Relaxed crystal structures

TiBiH (P4/nmm), relaxed in r2SCAN+D4:
{"group": "P4/nmm", "origin": 2, "cell": {"a": 3.514, "c": 8.239}, "sites": [["Ti", "2c", 0.25, 0.25, 0.0869], ["Bi", "2c", 0.25, 0.25, 0.6985], ["H", "2a", 0.75, 0.25, 0]]}

TiBiH (P4/nmm), relaxed in rev-vdW-DF2:
{"group": "P4/nmm", "origin": 2, "cell": {"a": 3.53, "c": 8.11}, "sites": [["Ti", "2c", 0.25, 0.25, 0.0879], ["Bi", "2c", 0.25, 0.25, 0.6942], ["H", "2a", 0.75, 0.25, 0]]}

Pt3Bi4Te2 (P31m), relaxed in r2SCAN+D4:
{"group": "P31m", "cell": {"a": 7.087, "c": 5.475}, "sites": [["Pt", "3c", 0.3392, 0, 0], ["Bi", "1a", 0, 0, 0.2535], ["Bi", "3c", 0.6791, 0, 0.7342], ["Te", "2b", "1/3", "2/3", 0.2383]]}

Pt3Bi4Te2 (C2/m), relaxed in r2SCAN+D4:
{"group": "C2/m", "cell": {"a": 7.07, "b": 12.259, "c": 5.514, "beta": 89.47}, "sites": [["Pt", "2a", 0, 0, 0], ["Pt", "4g", 0, 0.3427, 0], ["Te", "4i", 0.316, 0, 0.2471], ["Bi", "8j", 0.3365, 0.3247, 0.2582]]}

Nb2CBi2 (R-3m), relaxed in r2SCAN+D4:
{"group": "R-3m", "cell": {"a": 3.332, "c": 32.767}, "sites": [["Nb", "6c", 0, 0, 0.3666], ["C", "3a", 0, 0, 0], ["Bi", "6c", 0, 0, 0.2264]]}
